Relaxed structures: I4/mmm TiAl3(112) on Im-3m W(110)

3 cells of TiAl3(112) on 12 of W(110), with [1-10] along [1-1-1]; the film is strained by +2.1% and +1.4% in the plane and −0.3% along its normal. The learned potential PET-MAD placed the film on the substrate, for up to three pairs of terminations. DFT then relaxed up to 6 Å on each side of the interface, with the rest of the substrate held and the rest of the film rigid, and the same atoms of each slab alone.

The interface (54 Al, 18 Ti and 72 W atoms), relaxed in r2SCAN+rVV10:
144
Lattice="5.4713 0 0 0 15.4751 0 0 0 38.4" pbc="T T F"
W 0.913 1.292 6.87
W 3.648 1.292 6.87
W 0.001 3.872 6.87
W 2.736 3.872 6.87
W 1.825 6.451 6.87
W 4.56 6.451 6.87
W 0.913 9.03 6.87
W 3.648 9.03 6.87
W 0.001 11.609 6.87
W 2.736 11.609 6.87
W 1.825 14.188 6.87
W 4.56 14.188 6.87
W 0.001 0.001 9.021
W 2.737 0.001 9.021
W 1.825 2.58 9.021
W 4.561 2.58 9.021
W 0.913 5.16 9.021
W 3.649 5.16 9.021
W 0.001 7.739 9.021
W 2.737 7.739 9.021
W 1.825 10.318 9.021
W 4.561 10.318 9.021
W 0.913 12.897 9.021
W 3.649 12.897 9.021
W 0.912 1.29 11.249
W 3.647 1.29 11.249
W 0 3.869 11.249
W 2.736 3.869 11.249
W 1.824 6.448 11.249
W 4.559 6.448 11.249
W 0.912 9.027 11.249
W 3.647 9.027 11.249
W 0 11.606 11.249
W 2.736 11.606 11.249
W 1.824 14.185 11.249
W 4.559 14.185 11.249
W 2.736 0.004 13.488
W 5.47 0.005 13.484
W 1.817 2.582 13.494
W 4.555 2.583 13.498
W 0.906 5.156 13.491
W 3.644 5.154 13.494
W 2.731 7.735 13.482
W 5.466 7.735 13.482
W 1.823 10.317 13.474
W 4.559 10.319 13.481
W 0.913 12.899 13.48
W 3.647 12.898 13.483
W 0.906 1.286 15.721
W 3.641 1.293 15.733
W 2.717 3.876 15.741
W 1.809 6.442 15.716
W 4.549 6.449 15.713
W 0.913 9.036 15.701
W 3.647 9.038 15.695
W 0.012 11.607 15.704
W 2.738 11.611 15.714
W 1.819 14.188 15.706
W 4.557 14.179 15.71
W 5.449 3.868 15.757
W 1.772 2.516 17.945
W 0.002 7.771 17.904
W 2.736 7.764 17.883
W 4.583 10.34 17.92
W 0.92 12.902 17.94
W 3.644 12.883 17.902
W 5.458 15.457 17.913
W 4.513 2.56 17.994
W 0.894 5.188 17.993
W 3.6 5.188 17.989
W 1.84 10.322 17.954
W 2.73 15.438 17.964
Al 3.941 8.93 20.066
Al 0.043 11.616 20.127
Al 2.776 11.6 20.137
Al 4.367 14.309 20.094
Al 0.385 1.375 20.161
Al 3.085 1.408 20.195
Ti 1.681 3.843 20.245
Al 2.62 6.444 20.202
Al 5.364 6.487 20.225
Ti 1.198 8.946 20.171
Ti 1.633 14.189 20.18
Al 4.389 4.023 20.285
Al 2.768 10.13 22.448
Al 0.011 10.151 22.445
Ti 4.155 12.73 22.398
Al 1.561 2.379 22.494
Ti 4.291 2.425 22.457
Al 0.164 4.997 22.513
Al 2.891 5 22.504
Al 1.424 7.56 22.497
Ti 4.166 7.569 22.466
Al 1.435 12.704 22.464
Al 0.147 15.324 22.451
Al 2.887 15.313 22.453
Ti 1.471 0.929 24.734
Al 4.203 0.933 24.734
Al 0.1 3.509 24.735
Al 2.847 3.511 24.736
Ti 1.471 6.088 24.734
Al 4.203 6.091 24.734
Al 0.1 8.667 24.735
Al 2.847 8.669 24.736
Ti 1.471 11.246 24.734
Al 4.203 11.249 24.734
Al 0.1 13.826 24.735
Al 2.847 13.828 24.736
Al 0.111 2.041 27.01
Al 2.836 2.039 27.009
Al 1.468 4.621 27.007
Ti 4.207 4.618 27.008
Al 0.111 7.199 27.01
Al 2.836 7.197 27.009
Al 1.468 9.78 27.007
Ti 4.207 9.776 27.008
Al 0.111 12.358 27.01
Al 2.836 12.356 27.009
Al 1.468 14.938 27.007
Ti 4.207 14.935 27.008
Al 4.209 3.159 29.234
Al 4.209 8.317 29.234
Al 4.209 13.476 29.234
Al 0.098 0.562 29.277
Al 2.849 0.563 29.276
Ti 1.475 3.129 29.324
Al 0.098 5.721 29.277
Al 2.849 5.721 29.276
Ti 1.475 8.288 29.324
Al 0.098 10.879 29.277
Al 2.849 10.879 29.276
Ti 1.475 13.446 29.324
Ti 4.21 1.704 31.478
Al 0.065 4.209 31.533
Al 2.884 4.211 31.531
Ti 4.21 6.862 31.478
Al 0.065 9.368 31.533
Al 2.884 9.37 31.531
Ti 4.21 12.021 31.478
Al 0.065 14.526 31.533
Al 2.884 14.528 31.531
Al 1.477 1.464 31.578
Al 1.477 6.622 31.578
Al 1.477 11.78 31.578

The strained slab of I4/mmm TiAl3(112) alone (54 Al and 18 Ti atoms), relaxed in r2SCAN+rVV10:
72
Lattice="5.4713 0 0 0 15.4751 0 0 0 25.6" pbc="T T F"
Al 4.196 4.103 7.049
Al 4.196 9.26 7.048
Al 4.195 14.419 7.049
Al 0.143 1.348 7.133
Al 2.776 1.347 7.132
Al 0.143 6.506 7.133
Al 2.776 6.505 7.132
Al 0.143 11.664 7.132
Al 2.776 11.663 7.133
Ti 1.46 3.882 7.207
Ti 1.46 9.04 7.207
Ti 1.459 14.199 7.207
Ti 4.195 2.446 9.329
Ti 4.195 7.604 9.329
Ti 4.195 12.762 9.328
Al 1.459 2.418 9.428
Al 0.106 5.013 9.392
Al 2.812 5.012 9.392
Al 1.459 7.576 9.428
Al 0.106 10.171 9.392
Al 2.812 10.171 9.392
Al 1.459 12.735 9.428
Al 0.106 15.33 9.392
Al 2.812 15.329 9.392
Ti 1.459 0.955 11.663
Al 4.191 0.958 11.663
Al 0.088 3.534 11.664
Al 2.835 3.536 11.665
Ti 1.459 6.113 11.663
Al 4.191 6.116 11.663
Al 0.088 8.693 11.664
Al 2.835 8.694 11.665
Ti 1.459 11.271 11.663
Al 4.191 11.275 11.663
Al 0.088 13.851 11.664
Al 2.835 13.853 11.665
Al 0.099 2.066 13.939
Al 2.824 2.064 13.938
Al 1.455 4.646 13.936
Ti 4.194 4.643 13.937
Al 0.099 7.225 13.939
Al 2.824 7.223 13.938
Al 1.455 9.805 13.936
Ti 4.194 9.801 13.937
Al 0.099 12.383 13.939
Al 2.824 12.381 13.938
Al 1.455 14.963 13.936
Ti 4.194 14.96 13.937
Al 0.086 0.587 16.207
Al 2.837 0.588 16.204
Al 4.197 3.184 16.163
Al 0.086 5.746 16.207
Al 2.837 5.746 16.204
Al 4.197 8.342 16.163
Al 0.086 10.904 16.207
Al 2.837 10.905 16.204
Al 4.197 13.501 16.163
Ti 1.463 3.154 16.253
Ti 1.463 8.313 16.253
Ti 1.463 13.471 16.253
Ti 4.197 1.729 18.407
Ti 4.197 6.888 18.407
Ti 4.197 12.046 18.407
Al 1.465 1.489 18.507
Al 0.052 4.234 18.462
Al 2.872 4.237 18.46
Al 1.465 6.647 18.507
Al 0.052 9.393 18.462
Al 2.872 9.395 18.46
Al 1.465 11.806 18.507
Al 0.052 14.551 18.462
Al 2.872 14.553 18.46
